Relaxed surfaces of Ir2Ti3O10 (Cmmm)

Miller indices refer to the conventional cell with roughly a = 32.2 Å, b = 6.4 Å, c = 3.0 Å. A slab's termination, or an adsorbate's site, needn't be the most stable one. Unless it was free, the lattice is the bulk crystal's, which may come from another functional.

A (100) slab (4 Ir, 20 O and 6 Ti atoms), relaxed in RPBE:
30
Lattice="3.0753 0 0 0 6.5705 0 0 0 30.297" pbc="T T F"
O 0 0 7.359
Ti 1.538 0 8.397
O 1.538 2.069 8.444
O 1.538 4.502 8.444
Ti 0 3.285 8.759
O 0 0 9.882
O 0 3.285 10.592
Ir 0 0 11.835
O 1.538 1.299 11.864
Ti 1.538 3.285 11.934
O 1.538 5.272 11.864
O 0 3.285 13.132
O 0 0 13.858
Ir 1.538 0 15.149
O 1.538 1.999 15.149
Ir 0 3.285 15.149
O 1.538 4.571 15.149
O 0 0 16.439
O 0 3.285 17.165
O 1.538 1.299 18.433
Ti 1.538 3.285 18.363
O 1.538 5.272 18.433
Ir 0 0 18.462
O 0 3.285 19.705
O 0 0 20.415
Ti 0 3.285 21.538
Ti 1.538 0 21.9
O 1.538 2.069 21.853
O 1.538 4.502 21.853
O 0 0 22.938

A (100) slab with O added as an adsorbate (8 Ir, 41 O and 12 Ti atoms), relaxed in RPBE with the first 34 atoms held:
61
Lattice="6.1506 0 0 0 6.5705 0 0 0 30.297" pbc="T T F"
O 0 0 6.109
O 3.075 0 6.109
Ti 1.538 0 7.147
Ti 4.613 0 7.147
O 1.538 2.069 7.194
O 4.613 2.069 7.194
O 1.538 4.502 7.194
O 4.613 4.502 7.194
Ti 0 3.285 7.509
Ti 3.075 3.285 7.509
O 0 0 8.632
O 3.075 0 8.632
O 0 3.285 9.342
O 3.075 3.285 9.342
Ir 0 0 10.585
Ir 3.075 0 10.585
O 1.538 1.299 10.614
O 4.613 1.299 10.614
O 1.538 5.272 10.614
O 4.613 5.272 10.614
Ti 1.538 3.285 10.684
Ti 4.613 3.285 10.684
O 0 3.285 11.882
O 3.075 3.285 11.882
O 0 0 12.608
O 3.075 0 12.608
Ir 1.538 0 13.899
Ir 4.613 0 13.899
O 1.538 1.999 13.899
O 4.613 1.999 13.899
Ir 0 3.285 13.899
Ir 3.075 3.285 13.899
O 1.538 4.571 13.899
O 4.613 4.571 13.899
O 0 6.57 15.198
O 3.075 6.569 15.198
O 0 3.285 15.856
O 3.075 3.285 15.862
O 1.537 1.261 17.171
O 4.614 1.261 17.171
Ti 1.492 3.28 17.203
Ti 4.659 3.28 17.203
O 1.537 5.307 17.177
O 4.614 5.307 17.177
Ir 0 6.568 17.229
Ir 3.075 6.568 17.222
O 0 3.285 18.301
O 3.075 3.28 18.354
O 0 0.006 19.108
O 3.075 0.007 19.109
Ti 3.075 3.235 20.282
O 1.637 2.038 20.559
O 4.514 2.038 20.559
O 1.624 4.586 20.569
O 4.526 4.586 20.569
Ti 1.558 6.536 20.74
Ti 4.593 6.536 20.74
Ti 0 3.307 21.02
O 0 0.025 21.707
O 3.075 0.019 21.76
O 0 3.303 22.641

A (100) slab (8 Ir, 40 O and 12 Ti atoms), relaxed in RPBE with the first 34 atoms held:
60
Lattice="6.1506 0 0 0 6.5705 0 0 0 30.297" pbc="T T F"
O 0 0 6.109
O 3.075 0 6.109
Ti 1.538 0 7.147
Ti 4.613 0 7.147
O 1.538 2.069 7.194
O 4.613 2.069 7.194
O 1.538 4.502 7.194
O 4.613 4.502 7.194
Ti 0 3.285 7.509
Ti 3.075 3.285 7.509
O 0 0 8.632
O 3.075 0 8.632
O 0 3.285 9.342
O 3.075 3.285 9.342
Ir 0 0 10.585
Ir 3.075 0 10.585
O 1.538 1.299 10.614
O 4.613 1.299 10.614
O 1.538 5.272 10.614
O 4.613 5.272 10.614
Ti 1.538 3.285 10.684
Ti 4.613 3.285 10.684
O 0 3.285 11.882
O 3.075 3.285 11.882
O 0 0 12.608
O 3.075 0 12.608
Ir 1.538 0 13.899
Ir 4.613 0 13.899
O 1.538 1.999 13.899
O 4.613 1.999 13.899
Ir 0 3.285 13.899
Ir 3.075 3.285 13.899
O 1.538 4.571 13.899
O 4.613 4.571 13.899
O 0 0.003 15.189
O 3.075 0.003 15.19
O 0 3.293 15.913
O 3.075 3.297 15.913
Ti 1.537 3.297 17.114
Ti 4.613 3.297 17.114
Ir 0 0.012 17.211
Ir 3.075 0.011 17.211
O 1.537 1.31 17.181
O 4.614 1.31 17.181
O 1.538 5.284 17.184
O 4.613 5.284 17.184
O 0 3.314 18.455
O 3.075 3.283 18.455
O 0 0.017 19.167
O 3.075 0.011 19.166
Ti 3.075 3.21 20.29
Ti 0 3.393 20.29
O 1.55 2.083 20.606
O 4.601 2.083 20.606
O 1.525 4.521 20.606
O 4.626 4.521 20.606
Ti 1.537 0.015 20.652
Ti 4.614 0.015 20.652
O 0 0.022 21.69
O 3.075 0.01 21.688

A (100) slab with O2H added as an adsorbate (1 H, 8 Ir, 42 O and 12 Ti atoms), relaxed in RPBE with the first 34 atoms held:
63
Lattice="6.1506 0 0 0 6.5705 0 0 0 30.297" pbc="T T F"
O 0 0 6.109
O 3.075 0 6.109
Ti 1.538 0 7.147
Ti 4.613 0 7.147
O 1.538 2.069 7.194
O 4.613 2.069 7.194
O 1.538 4.502 7.194
O 4.613 4.502 7.194
Ti 0 3.285 7.509
Ti 3.075 3.285 7.509
O 0 0 8.632
O 3.075 0 8.632
O 0 3.285 9.342
O 3.075 3.285 9.342
Ir 0 0 10.585
Ir 3.075 0 10.585
O 1.538 1.299 10.614
O 4.613 1.299 10.614
O 1.538 5.272 10.614
O 4.613 5.272 10.614
Ti 1.538 3.285 10.684
Ti 4.613 3.285 10.684
O 0 3.285 11.882
O 3.075 3.285 11.882
O 0 0 12.608
O 3.075 0 12.608
Ir 1.538 0 13.899
Ir 4.613 0 13.899
O 1.538 1.999 13.899
O 4.613 1.999 13.899
Ir 0 3.285 13.899
Ir 3.075 3.285 13.899
O 1.538 4.571 13.899
O 4.613 4.571 13.899
O 3.073 6.566 15.188
O 6.15 6.566 15.192
O 3.11 3.29 15.876
O 6.131 3.292 15.877
Ti 4.577 3.284 17.135
Ir 3.068 0.004 17.2
Ir 6.143 0.002 17.214
O 1.53 1.281 17.173
O 4.607 1.273 17.163
Ti 1.382 3.283 17.249
O 1.532 5.3 17.194
O 4.606 5.3 17.19
O 3.048 3.274 18.412
O 6.119 3.273 18.365
O 3.07 0.042 19.142
O 6.146 0.029 19.138
Ti 3.033 3.38 20.258
O 1.608 4.555 20.494
Ti 1.578 0.031 20.638
Ti 4.624 0.035 20.633
O 4.605 2.026 20.597
O 4.566 4.509 20.591
O 1.536 2.079 20.695
Ti 6.09 3.221 20.984
O 0.007 6.497 21.682
O 3.084 6.564 21.683
O 5.627 2.971 22.782
O 0.523 3.983 22.934
H 0.037 4.846 22.979

A (100) slab with O2H added as an adsorbate (1 H, 8 Ir, 42 O and 12 Ti atoms), relaxed in RPBE with the first 34 atoms held:
63
Lattice="6.1506 0 0 0 6.5705 0 0 0 30.297" pbc="T T F"
O 0 0 6.109
O 3.075 0 6.109
Ti 1.538 0 7.147
Ti 4.613 0 7.147
O 1.538 2.069 7.194
O 4.613 2.069 7.194
O 1.538 4.502 7.194
O 4.613 4.502 7.194
Ti 0 3.285 7.509
Ti 3.075 3.285 7.509
O 0 0 8.632
O 3.075 0 8.632
O 0 3.285 9.342
O 3.075 3.285 9.342
Ir 0 0 10.585
Ir 3.075 0 10.585
O 1.538 1.299 10.614
O 4.613 1.299 10.614
O 1.538 5.272 10.614
O 4.613 5.272 10.614
Ti 1.538 3.285 10.684
Ti 4.613 3.285 10.684
O 0 3.285 11.882
O 3.075 3.285 11.882
O 0 0 12.608
O 3.075 0 12.608
Ir 1.538 0 13.899
Ir 4.613 0 13.899
O 1.538 1.999 13.899
O 4.613 1.999 13.899
Ir 0 3.285 13.899
Ir 3.075 3.285 13.899
O 1.538 4.571 13.899
O 4.613 4.571 13.899
O 0 6.57 15.191
O 3.077 6.57 15.188
O 0.018 3.287 15.884
O 3.04 3.287 15.878
Ti 1.589 3.287 17.127
Ir 0.005 0.002 17.212
Ir 3.08 0.002 17.198
O 1.542 1.275 17.171
O 4.618 1.28 17.18
O 1.542 5.297 17.175
O 4.618 5.294 17.184
Ti 4.776 3.287 17.254
O 0.029 3.287 18.392
O 3.104 3.28 18.408
O 0.008 0.006 19.134
O 3.081 0.009 19.133
Ti 3.104 3.317 20.257
O 4.574 4.522 20.532
Ti 1.58 0.041 20.629
Ti 4.616 0.028 20.636
O 1.586 2.022 20.587
O 4.599 2.03 20.597
O 1.602 4.509 20.553
Ti 0.032 3.295 20.816
O 0.018 6.511 21.679
O 3.092 6.553 21.677
O 0.016 3.42 22.621
H 0.154 5.273 23.019
O 0.252 4.443 23.565
